Relaxed structures: Rb4MnBr6

One point defect at a time was put into Rb4MnBr6: Rb vacancy (6-fold site); Rb vacancy (8-fold site). The perfect cell has 44 atoms. Its lattice was held, and the atoms relaxed.

Rb4MnBr6 (R-3c), spin-polarized, relaxed in r2SCAN:
{"group": "R-3c", "cell": {"a": 13.012, "c": 16.314}, "sites": [["Br", "36f", 0.0276, 0.184, 0.4034], ["Mn", "6b", 0, 0, 0], ["Rb", "6a", 0, 0, 0.25], ["Rb", "18e", 0, 0.3741, 0.25]]}

Rb4MnBr6 (R-3c), spin-polarized, relaxed in PBEsol:
{"group": "R-3c", "cell": {"a": 12.827, "c": 16.124}, "sites": [["Br", "36f", 0.0274, 0.1837, 0.4039], ["Mn", "6b", 0, 0, 0], ["Rb", "6a", 0, 0, 0.25], ["Rb", "18e", 0, 0.3749, 0.25]]}

Rb4MnBr6 (R-3c), spin-polarized, relaxed in r2SCAN+rVV10:
{"group": "R-3c", "cell": {"a": 12.826, "c": 16.149}, "sites": [["Br", "36f", 0.0278, 0.1859, 0.4028], ["Mn", "6b", 0, 0, 0], ["Rb", "6a", 0, 0, 0.25], ["Rb", "18e", 0, 0.3737, 0.25]]}

A neutral Rb vacancy (6-fold site) in Rb4MnBr6 (R-3c), 44-atom cell, spin-polarized, relaxed in r2SCAN:
{"group": "R32", "cell": {"a": 13.012, "c": 32.628}, "sites": [["Br", "18f", 0.0251, 0.1814, 0.1738], ["Br", "18f", 0.026, 0.8463, 0.4222], ["Br", "18f", 0.026, 0.1811, 0.672], ["Br", "18f", 0.0283, 0.8446, 0.9224], ["Mn", "6c", 0, 0, 0.1256], ["Mn", "6c", 0, 0, 0.3776], ["Rb", "3a", 0, 0, 0], ["Rb", "6c", 0, 0, 0.2507], ["Rb", "9d", 0, 0.6263, 0], ["Rb", "9e", 0, 0.6371, 0.5], ["Rb", "18f", 0.0047, 0.3783, 0.2476]]}

A neutral Rb vacancy (6-fold site) in Rb4MnBr6 (R-3c), 44-atom cell, spin-polarized, relaxed in PBEsol:
{"group": "R32", "cell": {"a": 12.827, "c": 32.249}, "sites": [["Br", "18f", 0.0246, 0.1807, 0.1733], ["Br", "18f", 0.026, 0.8466, 0.4217], ["Br", "18f", 0.0263, 0.1809, 0.672], ["Br", "18f", 0.0281, 0.8451, 0.9221], ["Mn", "6c", 0, 0, 0.1254], ["Mn", "6c", 0, 0, 0.3773], ["Rb", "3a", 0, 0, 0], ["Rb", "6c", 0, 0, 0.2506], ["Rb", "9d", 0, 0.6248, 0], ["Rb", "9e", 0, 0.6372, 0.5], ["Rb", "18f", 0.005, 0.3793, 0.2478]]}

A neutral Rb vacancy (6-fold site) in Rb4MnBr6 (R-3c), 44-atom cell, spin-polarized, relaxed in r2SCAN+rVV10:
{"group": "R32", "cell": {"a": 12.826, "c": 32.298}, "sites": [["Br", "18f", 0.0247, 0.1828, 0.1741], ["Br", "18f", 0.0261, 0.8451, 0.423], ["Br", "18f", 0.0262, 0.183, 0.6721], ["Br", "18f", 0.0283, 0.8427, 0.9228], ["Mn", "6c", 0, 0, 0.1256], ["Mn", "6c", 0, 0, 0.378], ["Rb", "3a", 0, 0, 0], ["Rb", "6c", 0, 0, 0.2508], ["Rb", "9d", 0, 0.6268, 0], ["Rb", "9e", 0, 0.637, 0.5], ["Rb", "18f", 0.004, 0.3768, 0.2478]]}

A neutral Rb vacancy (8-fold site) in Rb4MnBr6 (R-3c), 44-atom cell, spin-polarized, relaxed in r2SCAN:
{"group": "C2", "cell": {"a": 22.537, "b": 13.012, "c": 13.218, "beta": 124.63}, "sites": [["Br", "4c", 0.0076, 0.0628, 0.7614], ["Br", "4c", 0.0158, 0.5638, 0.2709], ["Br", "4c", 0.0917, 0.2943, 0.2328], ["Br", "4c", 0.096, 0.7942, 0.7483], ["Br", "4c", 0.0983, 0.7257, 0.0286], ["Br", "4c", 0.0984, 0.235, 0.521], ["Br", "4c", 0.1515, 0.5228, 0.725], ["Br", "4c", 0.1552, 0.021, 0.225], ["Br", "4c", 0.1574, 0.4534, 0.0126], ["Br", "4c", 0.1621, 0.9547, 0.5111], ["Br", "4c", 0.2319, 0.1839, 0.9769], ["Br", "4c", 0.2399, 0.6879, 0.4868], ["Mn", "4c", 0.1246, 0.1245, 0.3771], ["Mn", "4c", 0.1255, 0.6249, 0.8765], ["Rb", "2a", 0, 0.1276, 0], ["Rb", "2a", 0, 0.4991, 0], ["Rb", "2b", 0, 0.645, 0.5], ["Rb", "4c", 0.0603, 0.8149, 0.2444], ["Rb", "4c", 0.0611, 0.3092, 0.7396], ["Rb", "4c", 0.1864, 0.44, 0.5029], ["Rb", "4c", 0.1908, 0.9347, 0.0113], ["Rb", "4c", 0.2449, 0.1158, 0.7469], ["Rb", "4c", 0.2495, 0.2507, 0.2471]]}

A neutral Rb vacancy (8-fold site) in Rb4MnBr6 (R-3c), 44-atom cell, spin-polarized, relaxed in PBEsol:
{"group": "C2", "cell": {"a": 22.217, "b": 12.827, "c": 13.054, "beta": 124.56}, "sites": [["Br", "4c", 0.0073, 0.813, 0.2608], ["Br", "4c", 0.0151, 0.3138, 0.7696], ["Br", "4c", 0.0922, 0.0437, 0.734], ["Br", "4c", 0.0961, 0.5435, 0.2489], ["Br", "4c", 0.0979, 0.4755, 0.5276], ["Br", "4c", 0.0984, 0.985, 0.0206], ["Br", "4c", 0.1516, 0.2728, 0.2258], ["Br", "4c", 0.1555, 0.7712, 0.7252], ["Br", "4c", 0.1571, 0.204, 0.5117], ["Br", "4c", 0.1618, 0.706, 0.0096], ["Br", "4c", 0.2327, 0.9338, 0.4779], ["Br", "4c", 0.2397, 0.4384, 0.9875], ["Mn", "4c", 0.1247, 0.8748, 0.8769], ["Mn", "4c", 0.1255, 0.3747, 0.3766], ["Rb", "2a", 0, 0.3942, 0], ["Rb", "2b", 0, 0.2499, 0.5], ["Rb", "2b", 0, 0.8774, 0.5], ["Rb", "4c", 0.0599, 0.5657, 0.7441], ["Rb", "4c", 0.0605, 0.0592, 0.2392], ["Rb", "4c", 0.187, 0.1898, 0.0032], ["Rb", "4c", 0.1914, 0.6841, 0.5117], ["Rb", "4c", 0.2453, 0.8663, 0.2466], ["Rb", "4c", 0.2494, 0.9993, 0.747]]}

A neutral Rb vacancy (8-fold site) in Rb4MnBr6 (R-3c), 44-atom cell, spin-polarized, relaxed in r2SCAN+rVV10:
{"group": "C2", "cell": {"a": 22.214, "b": 12.826, "c": 13.067, "beta": 124.52}, "sites": [["Br", "4c", 0.0103, 0.0605, 0.7627], ["Br", "4c", 0.0166, 0.5625, 0.2719], ["Br", "4c", 0.0906, 0.2963, 0.2303], ["Br", "4c", 0.0954, 0.7965, 0.7464], ["Br", "4c", 0.0968, 0.235, 0.5204], ["Br", "4c", 0.0976, 0.7269, 0.0285], ["Br", "4c", 0.1525, 0.5224, 0.7242], ["Br", "4c", 0.1557, 0.0201, 0.2275], ["Br", "4c", 0.1581, 0.453, 0.0134], ["Br", "4c", 0.1611, 0.951, 0.5147], ["Br", "4c", 0.2308, 0.1865, 0.9773], ["Br", "4c", 0.2389, 0.6881, 0.4842], ["Mn", "4c", 0.1238, 0.1233, 0.3777], ["Mn", "4c", 0.1257, 0.6257, 0.8759], ["Rb", "2a", 0, 0.1263, 0], ["Rb", "2a", 0, 0.4977, 0], ["Rb", "2b", 0, 0.6451, 0.5], ["Rb", "4c", 0.0614, 0.8134, 0.2462], ["Rb", "4c", 0.0618, 0.3095, 0.7417], ["Rb", "4c", 0.1862, 0.4396, 0.5006], ["Rb", "4c", 0.1894, 0.9364, 0.0101], ["Rb", "4c", 0.2444, 0.1163, 0.7474], ["Rb", "4c", 0.2498, 0.2526, 0.2493]]}
